Relaxed surfaces of Bi2Ru2O7 (Fd-3m)

Miller indices refer to the conventional cell with roughly a = 10.2 Å. A slab's termination, or an adsorbate's site, needn't be the most stable one. Unless it was free, the lattice is the bulk crystal's, which may come from another functional.

A (331) slab (20 Bi, 70 O and 20 Ru atoms), relaxed in PBEsol with the first 44 atoms held:
110
Lattice="7.2468 0 0 3.6234 15.794 0 0 0 27.0258" pbc="T T F"
O 3.281 6.572 11.345
O 7.589 6.572 11.345
Bi 0 0 11.384
Bi 3.623 0 11.384
Ru 1.812 7.897 11.384
Bi 5.435 7.897 11.384
O 3.281 9.222 11.423
O 7.589 9.222 11.423
O 9.058 14.547 11.678
O 5.435 14.076 11.789
O 3.966 4.078 11.932
O 6.904 4.078 11.932
O 9.058 11.582 12.377
Bi 1.812 2.909 12.56
Ru 5.435 2.909 12.56
Ru 3.623 10.806 12.56
Ru 7.247 10.806 12.56
O 5.435 10.031 12.742
O 3.966 1.741 13.187
O 6.904 1.741 13.187
O 1.812 7.537 13.33
O 5.435 7.066 13.441
Bi 3.623 5.819 13.735
Bi 7.247 5.819 13.735
O 3.966 12.39 13.696
O 6.904 12.39 13.696
Ru 5.435 13.716 13.735
Bi 9.058 13.716 13.735
O 3.966 15.041 13.775
O 6.904 15.041 13.775
O 1.812 4.572 14.029
O 5.435 4.101 14.14
O 3.281 9.897 14.283
O 7.589 9.897 14.283
O 1.812 1.607 14.728
Ru 3.623 0.831 14.911
Ru 7.247 0.831 14.911
Bi 5.435 8.728 14.911
Ru 9.058 8.728 14.911
O 5.435 0.056 15.093
O 3.281 7.56 15.538
O 7.589 7.56 15.538
O 5.435 13.356 15.681
O 9.058 12.885 15.792
O 3.267 8.32 7.364
O 7.603 8.32 7.364
Bi 5.435 6.845 7.94
Ru 1.812 7.347 8.005
O 3.236 6.082 8.627
O 7.634 6.082 8.627
O 9.058 11.242 8.585
O 5.435 11.577 8.694
Bi 1.812 2.349 8.98
Bi 3.637 10.067 9.041
Bi 7.233 10.067 9.041
O 3.976 0.861 9.154
O 6.895 0.861 9.154
O 4.017 3.392 9.247
O 6.853 3.392 9.247
O 5.435 8.529 9.178
Ru 5.435 1.999 9.25
O 9.058 8.406 9.524
O 3.937 13.974 9.726
O 6.933 13.974 9.726
O 5.435 5.801 9.941
Ru 3.622 5.006 10.18
Ru 7.248 5.006 10.18
Bi 9.058 12.832 10.17
Ru 5.435 12.88 10.192
O 1.812 4.169 10.323
O 1.812 1.377 10.831
O 3.987 11.683 10.871
O 6.883 11.683 10.871
O 5.435 1.642 11.091
Bi 3.651 11.622 16.039
Bi 7.219 11.622 16.039
O 3.933 2.412 16.084
O 6.937 2.412 16.084
Ru 5.435 3.728 16.086
O 3.974 5.016 16.106
O 6.896 5.016 16.106
Bi 1.812 3.745 16.217
O 9.058 9.878 16.59
O 0.269 0.031 16.67
O 3.354 0.031 16.67
O 5.435 10.124 16.738
Ru 3.566 6.61 17.135
Ru 7.304 6.61 17.135
O 5.435 7.312 17.129
O 1.812 5.884 17.265
Bi 9.058 14.726 17.389
Ru 5.435 14.787 17.353
O 5.435 3.378 17.956
O 4.036 13.845 18.197
O 6.834 13.845 18.197
Bi 3.636 1.769 18.346
Bi 7.234 1.769 18.346
O 1.812 3.124 18.27
O 3.298 7.99 18.384
O 7.572 7.99 18.384
Ru 9.058 9.21 18.442
Bi 5.435 9.176 18.636
O 1.812 0.36 18.692
O 9.058 12.672 18.719
Ru 3.623 12.151 18.829
Ru 7.247 12.151 18.829
O 5.435 0.446 18.873
O 3.224 10.35 19.032
O 7.646 10.35 19.032
O 5.435 11.661 19.047

A (111) slab (8 Bi, 28 O and 8 Ru atoms), relaxed in PBEsol with the first 18 atoms held:
44
Lattice="7.2468 0 0 -3.6234 6.2759 0 0 0 24.8147" pbc="T T F"
O 0.342 2.29 10.748
O 3.281 2.29 10.748
O 1.812 4.834 10.748
Ru 1.812 1.046 11.208
Bi 5.435 1.046 11.208
Ru 0 4.184 11.208
Ru 3.623 4.184 11.208
O -1.812 3.533 11.668
O -3.281 6.078 11.668
O -0.342 6.078 11.668
O 1.812 1.441 13.147
O 0.342 3.986 13.147
O 3.281 3.986 13.147
O 5.435 1.046 13.427
Bi 0 0 14.166
Bi 3.623 0 14.166
Bi -1.812 3.138 14.166
Ru 1.812 3.138 14.166
O -1.812 3.526 7.329
O -3.287 6.082 7.329
O -0.336 6.082 7.329
O 1.812 3.138 7.363
Ru -1.812 5.23 8.199
Bi 0.049 2.12 8.263
Bi 3.574 2.12 8.263
Bi 1.812 5.173 8.263
O 5.435 1.046 9.003
O 1.812 0.652 9.297
O -0.341 4.381 9.297
O 3.965 4.381 9.297
O 0.31 2.271 15.13
O 3.313 2.271 15.13
O 1.812 4.872 15.13
O -1.812 5.23 15.207
O 3.957 0.193 16.714
O 6.913 0.193 16.714
O 5.435 2.753 16.714
Ru 0.058 2.125 17.006
Ru 3.565 2.125 17.006
Ru 1.812 5.163 17.006
Bi -1.812 5.23 17.302
O 1.812 1.493 17.473
O 0.387 3.96 17.473
O 3.236 3.96 17.473

A (331) slab (20 Bi, 70 O and 20 Ru atoms), relaxed in PBEsol with the first 46 atoms held:
110
Lattice="7.2468 0 0 3.6234 15.794 0 0 0 27.9792" pbc="T T F"
O 3.966 11.716 11.789
O 6.904 11.716 11.789
O 5.435 1.718 11.932
O 1.812 1.247 12.043
Bi 0 0 12.337
Bi 3.623 0 12.337
O 3.281 6.572 12.298
O 7.589 6.572 12.298
Ru 1.812 7.897 12.337
Bi 5.435 7.897 12.337
O 3.281 9.222 12.377
O 7.589 9.222 12.377
O 9.058 14.547 12.631
O 5.435 14.076 12.742
O 3.966 4.078 12.886
O 6.904 4.078 12.886
O 9.058 11.582 13.33
Bi 1.812 2.909 13.513
Ru 5.435 2.909 13.513
Ru 3.623 10.806 13.513
Ru 7.247 10.806 13.513
O 5.435 10.031 13.696
O 3.966 1.741 14.14
O 6.904 1.741 14.14
O 1.812 7.537 14.283
O 5.435 7.066 14.395
O 3.966 12.39 14.649
O 6.904 12.39 14.649
Bi 3.623 5.819 14.688
Bi 7.247 5.819 14.688
Ru 5.435 13.716 14.688
Bi 9.058 13.716 14.688
O 3.966 15.041 14.728
O 6.904 15.041 14.728
O 1.812 4.572 14.982
O 5.435 4.101 15.093
O 3.281 9.897 15.237
O 7.589 9.897 15.237
O 1.812 1.607 15.681
Ru 3.623 0.831 15.864
Ru 7.247 0.831 15.864
Bi 5.435 8.728 15.864
Ru 9.058 8.728 15.864
O 5.435 0.056 16.047
O 3.281 7.56 16.491
O 7.589 7.56 16.491
O 5.435 5.528 7.262
O 1.812 5.864 7.434
Bi 3.628 4.262 7.817
Bi 7.242 4.262 7.817
O 1.812 2.915 7.891
O 5.435 2.558 8.145
O 3.258 8.229 8.225
O 7.613 8.229 8.225
Bi 5.435 7.057 8.784
Ru 1.812 7.183 8.785
O 3.341 5.901 9.443
O 7.529 5.901 9.443
O 9.058 11.351 9.525
O 5.435 11.546 9.647
Ru 5.435 2.042 9.942
Bi 1.812 2.149 9.907
O 3.979 0.879 10.008
O 6.891 0.879 10.008
O 3.943 3.463 10.012
O 6.927 3.463 10.012
Bi 3.656 10.129 10.014
Bi 7.214 10.129 10.014
O 5.435 8.783 10.332
O 9.058 8.067 10.453
O 3.963 14.013 10.651
O 6.907 14.013 10.651
O 5.435 5.782 11.006
Bi 9.058 12.848 11.103
Ru 3.628 5.01 11.195
Ru 7.242 5.01 11.195
Ru 5.435 12.944 11.157
O 1.812 4.214 11.345
O 5.435 13.286 16.736
O 3.984 2.431 16.896
O 6.886 2.431 16.896
Ru 5.435 3.681 16.895
Bi 1.812 3.618 17.024
O 3.942 4.993 17.002
O 6.929 4.993 17.002
O 9.058 13.106 16.981
Bi 3.621 11.613 17.064
Bi 7.25 11.613 17.064
O 3.964 15.657 17.445
O 6.906 15.657 17.445
O 9.058 9.912 17.549
O 5.435 10.202 17.666
O 5.435 7.319 18.045
Ru 3.557 6.581 18.085
Ru 7.313 6.581 18.085
Ru 5.435 14.658 18.147
Bi 9.058 14.834 18.248
O 1.812 5.822 18.286
O 4.033 13.918 19.186
O 6.837 13.918 19.186
O 3.282 8.008 19.289
O 7.588 8.008 19.289
Ru 9.058 9.24 19.41
Bi 5.435 9.195 19.562
O 9.058 12.746 19.739
Ru 3.621 12.202 19.813
Ru 7.249 12.202 19.813
O 3.223 10.382 19.993
O 7.648 10.382 19.993
O 5.435 11.684 19.993

A (210) slab (20 Bi, 70 O and 20 Ru atoms), relaxed in PBEsol with the first 40 atoms held:
110
Lattice="10.2485 0 0 -5.1242 11.4582 0 0 0 25.7016" pbc="T T F"
O 3.843 4.94 10.884
Ru 2.562 3.437 11.024
Bi 7.686 3.437 11.024
Bi 0 9.167 11.024
Ru 5.124 9.167 11.024
O 1.281 1.935 11.164
O 8.967 1.286 11.38
O -1.765 7.448 11.597
O 1.281 7.448 11.597
O 4.327 7.448 11.597
O 3.843 2.152 11.813
O 6.405 1.502 12.03
Bi 2.562 0 12.17
Ru 7.686 0 12.17
Bi 0 5.729 12.17
Ru 5.124 5.729 12.17
O 3.843 9.956 12.309
O -3.843 9.306 12.526
O -1.281 4.01 12.742
O 1.765 4.01 12.742
O 5.921 4.01 12.742
O 1.281 10.173 12.959
O -1.281 9.523 13.176
Bi 0 2.292 13.315
Ru 5.124 2.292 13.315
Ru -2.562 8.021 13.315
Bi 2.562 8.021 13.315
O 6.405 6.519 13.455
O 3.843 5.869 13.672
O 1.281 0.573 13.888
O 4.327 0.573 13.888
O 8.483 0.573 13.888
O -1.281 6.735 14.105
O 1.281 6.085 14.321
Ru 2.562 4.583 14.461
Bi 7.686 4.583 14.461
Ru 0 10.312 14.461
Bi 5.124 10.312 14.461
O 3.843 3.081 14.601
O 6.405 2.431 14.818
O -1.538 4.265 7.459
Bi 8.094 2.151 7.619
O 1.845 9.026 7.626
O 1.193 3.613 7.804
Bi 5.232 8.072 7.82
O 3.658 0.798 7.909
Ru 2.363 2.232 7.946
O 0.285 6.236 7.969
O 3.916 6.456 7.988
O 6.42 0.267 8.07
O 6.677 6.449 8.166
O 1.128 0.91 8.351
Ru 0.533 7.995 8.365
Bi -2.71 10.434 8.631
Ru -0.14 4.561 8.664
O 8.882 0.288 8.775
Bi 5.285 4.836 8.773
Ru 2.438 10.361 8.767
O 6.574 2.868 8.949
O -1.355 8.194 8.921
O 3.393 2.965 9.304
O -0.865 2.779 9.353
O 3.857 8.97 9.441
Bi 5.152 1.143 9.613
O 6.401 8.421 9.709
Bi 2.609 6.801 9.843
Ru -0.012 1.082 9.949
Ru -2.535 6.921 9.863
O -1.317 5.356 10.06
O 1.253 4.784 10.236
O -1.399 10.833 10.211
O -4.25 10.837 10.393
O 1.686 10.809 10.514
O 6.384 5.594 10.614
O 0.661 8.576 14.837
O -3.401 8.704 14.978
O 1.24 3.278 15.177
O 8.963 2.651 15.41
Ru -0.006 6.947 15.534
O 3.749 8.67 15.513
Ru 7.693 1.133 15.599
Bi 2.612 1.252 15.735
O 1.216 11.188 15.654
Bi 5.211 6.902 15.845
O -1.207 10.412 15.983
O 3.411 5.08 16.14
O -0.839 5.217 16.142
O 3.876 11.414 16.443
O 6.635 5.17 16.517
O -3.841 10.738 16.517
O -1.434 7.639 16.699
Bi 5.334 3.088 16.781
Ru -0.06 3.45 16.765
Ru -2.558 9.152 16.799
O 1.105 6.942 17.076
O 6.805 1.579 17.307
O 0.751 1.75 17.25
O 3.969 1.558 17.384
O 6.394 7.884 17.439
Ru 2.362 5.77 17.524
O 1.31 4.316 17.655
Bi 3.553 9.154 17.665
Bi 0.209 11.09 17.674
Ru 0.092 0.119 17.824
O 3.846 6.967 17.767
Bi -2.127 5.797 17.883
O -1.389 3.662 18.029
O 1.586 9.444 18.033
O -2.037 9.923 18.287
O 5.06 11.312 19.466

A (110) slab (12 Bi, 42 O and 12 Ru atoms), relaxed in PBEsol with the first 22 atoms held:
66
Lattice="7.2468 0 0 0 10.2485 0 0 0 23.8609" pbc="T T F"
Bi 0 0 10.853
Bi 3.623 0 10.853
O 1.812 1.281 10.853
O 5.435 1.765 10.853
O 1.812 4.327 10.853
Ru 0 5.124 10.853
Ru 3.623 5.124 10.853
O 5.435 5.921 10.853
O 1.812 8.483 10.853
O 5.435 8.967 10.853
O 3.966 3.843 12.323
O 6.904 3.843 12.323
O 0.342 6.405 12.323
O 3.281 6.405 12.323
Bi 1.812 2.562 12.665
Ru 5.435 2.562 12.665
Ru 1.812 7.686 12.665
Bi 5.435 7.686 12.665
O 3.966 1.281 13.008
O 6.904 1.281 13.008
O 0.342 8.967 13.008
O 3.281 8.967 13.008
O 1.812 3.768 7.109
O 5.435 6.481 7.109
O 1.812 0.404 7.168
O 5.435 9.845 7.168
O 5.435 3.468 7.295
Bi 0 5.124 7.331
Bi 3.623 5.124 7.331
O 1.812 6.78 7.295
Ru 0 0 7.373
Ru 3.623 0 7.373
O 3.928 1.337 8.703
O 6.942 1.337 8.703
O 0.304 8.912 8.703
O 3.319 8.912 8.703
Ru 5.435 2.587 8.988
Bi 1.812 2.7 8.985
Bi 5.435 7.548 8.985
Ru 1.812 7.661 8.988
O 3.92 3.875 9.34
O 6.95 3.875 9.34
O 0.297 6.373 9.34
O 3.326 6.373 9.34
O 5.435 3.432 14.441
O 1.812 6.816 14.441
Ru 0 0 14.485
Ru 3.623 0 14.485
O 1.812 0.849 14.547
O 5.435 9.399 14.547
O 1.812 3.693 14.771
Bi 0 5.124 14.85
Bi 3.623 5.124 14.85
O 5.435 6.556 14.771
O 4.019 1.33 15.791
O 6.851 1.33 15.791
O 0.396 8.918 15.791
O 3.228 8.918 15.791
Ru 5.435 2.607 16.124
Ru 1.812 7.641 16.124
Bi 1.812 2.264 16.32
Bi 5.435 7.984 16.32
O 3.967 3.744 16.575
O 6.903 3.744 16.575
O 0.344 6.505 16.575
O 3.28 6.505 16.575

A (211) slab (20 Bi, 70 O and 20 Ru atoms), relaxed in PBEsol with the first 40 atoms held:
110
Lattice="7.2468 0 0 0 17.7509 0 0 0 24.9198" pbc="T T F"
O 3.966 8.415 10.566
O 6.904 8.415 10.566
O 3.966 12.853 10.566
O 6.904 12.853 10.566
O 1.812 1.019 11.019
O 1.812 14.332 11.019
O 5.435 0.74 11.414
Ru 1.812 2.958 11.414
Bi 5.435 2.958 11.414
O 5.435 5.177 11.414
Bi 1.812 11.834 11.414
Ru 5.435 11.834 11.414
O 1.812 4.898 11.809
O 1.812 9.335 11.809
O 3.966 10.815 12.262
O 6.904 10.815 12.262
O 3.966 15.252 12.262
O 6.904 15.252 12.262
Bi 0 0 12.46
Bi 3.623 0 12.46
Ru 0 8.875 12.46
Ru 3.623 8.875 12.46
O 0.342 2.498 12.658
O 3.281 2.498 12.658
O 0.342 6.936 12.658
O 3.281 6.936 12.658
O 5.435 8.415 13.11
O 5.435 12.853 13.11
Ru 1.812 5.917 13.506
Bi 5.435 5.917 13.506
O 1.812 12.574 13.506
Bi 1.812 14.792 13.506
Ru 5.435 14.792 13.506
O 1.812 17.011 13.506
O 5.435 3.419 13.901
O 5.435 16.732 13.901
O 0.342 4.898 14.354
O 3.281 4.898 14.354
O 0.342 9.335 14.354
O 3.281 9.335 14.354
O 5.435 12.821 7.026
O 4.092 4.469 7.636
O 6.778 4.469 7.636
Bi 5.435 14.858 7.565
O 1.812 3.011 7.82
O 1.812 16.647 7.883
Ru 5.435 5.624 8.087
O 3.91 9.578 8.197
O 6.96 9.578 8.197
Bi 3.731 11.958 8.323
Bi 7.139 11.958 8.323
Ru 0.098 2.862 8.414
Ru 3.526 2.862 8.414
O 5.435 7.353 8.496
O 0.117 14.309 8.49
O 3.507 14.309 8.49
O 0.305 0.993 8.762
O 3.318 0.993 8.762
O 5.435 2.429 9.04
O 1.812 6.694 9.203
Ru 5.435 9.052 9.21
Bi 5.435 0.059 9.278
O 1.812 11.264 9.262
Ru 1.812 17.63 9.277
Bi 1.812 8.923 9.359
O 5.435 11.004 9.631
O 5.435 15.311 9.806
O 0.344 3.489 10.208
O 3.279 3.489 10.208
O 0.317 16.727 10.251
O 3.306 16.727 10.251
Bi 0.078 6.011 10.403
Bi 3.546 6.011 10.403
Ru 0.002 14.788 10.409
Ru 3.621 14.788 10.409
Ru 0.003 2.974 14.52
Ru 3.62 2.974 14.52
O 3.922 14.339 14.664
O 6.948 14.339 14.664
O 3.943 1.024 14.768
O 6.927 1.024 14.768
Bi 0.058 11.752 14.798
Bi 3.565 11.752 14.798
O 1.812 2.378 15.028
O 1.812 6.836 15.293
Bi 5.435 8.815 15.515
Bi 1.812 0.231 15.588
O 5.435 6.68 15.588
Ru 1.812 8.866 15.579
Ru 5.435 17.726 15.623
O 1.812 10.8 15.888
O 1.812 15.09 15.889
O 5.435 11.068 16.155
O 3.925 16.716 16.298
O 6.945 16.716 16.298
O 3.986 3.372 16.367
O 6.884 3.372 16.367
Ru 3.652 14.876 16.436
Ru 7.218 14.876 16.436
O 0.249 8.336 16.72
O 3.375 8.336 16.72
Bi 0.184 6.123 16.779
Bi 3.439 6.123 16.779
O 0.081 12.936 16.818
O 3.543 12.936 16.818
O 5.435 0.98 17.249
Ru 5.435 2.749 17.212
O 5.435 14.609 17.215
Bi 5.435 12.453 17.789
O 1.812 5.912 18.079

A (100) slab (8 Bi, 28 O and 8 Ru atoms), relaxed in PBEsol with the first 21 atoms held:
44
Lattice="7.2468 0 0 0 7.2468 0 0 0 25.9895" pbc="T T F"
O 3.966 1.469 11.073
O 6.904 1.469 11.073
O 1.812 3.623 11.073
O 3.966 5.778 11.073
O 6.904 5.778 11.073
O 1.812 0 11.557
Ru 0 0 12.354
Ru 3.623 0 12.354
Bi 0 3.623 12.354
Bi 3.623 3.623 12.354
O 5.435 0 13.151
O 0.342 1.469 13.635
O 3.281 1.469 13.635
O 5.435 3.623 13.635
O 0.342 5.778 13.635
O 3.281 5.778 13.635
O 1.812 3.623 14.12
Ru 1.812 1.812 14.916
Bi 5.435 1.812 14.916
Ru 1.812 5.435 14.916
Bi 5.435 5.435 14.916
Bi 6.903 7.144 7.499
O 1.671 7.216 8.24
O 6.91 5.234 8.511
O 6.96 1.868 8.562
O 3.954 4.797 8.756
O 5.367 7.214 9.101
Bi 1.625 1.684 9.695
Bi 1.982 5.513 9.728
Ru 5.408 5.368 9.777
Ru 5.469 1.746 9.9
O 5.543 3.572 10.568
O 2.01 0.001 15.661
O 3.311 2.088 16.127
O 0.385 2.169 16.137
O 3.316 5.004 16.141
O 0.315 5.092 16.081
O 5.209 7.244 16.337
O 5.468 3.619 16.609
Ru 0.137 3.645 17.205
Bi 3.437 0.136 17.405
Ru 3.584 3.469 17.413
O 1.836 3.707 17.93
O 4.067 2.056 18.485
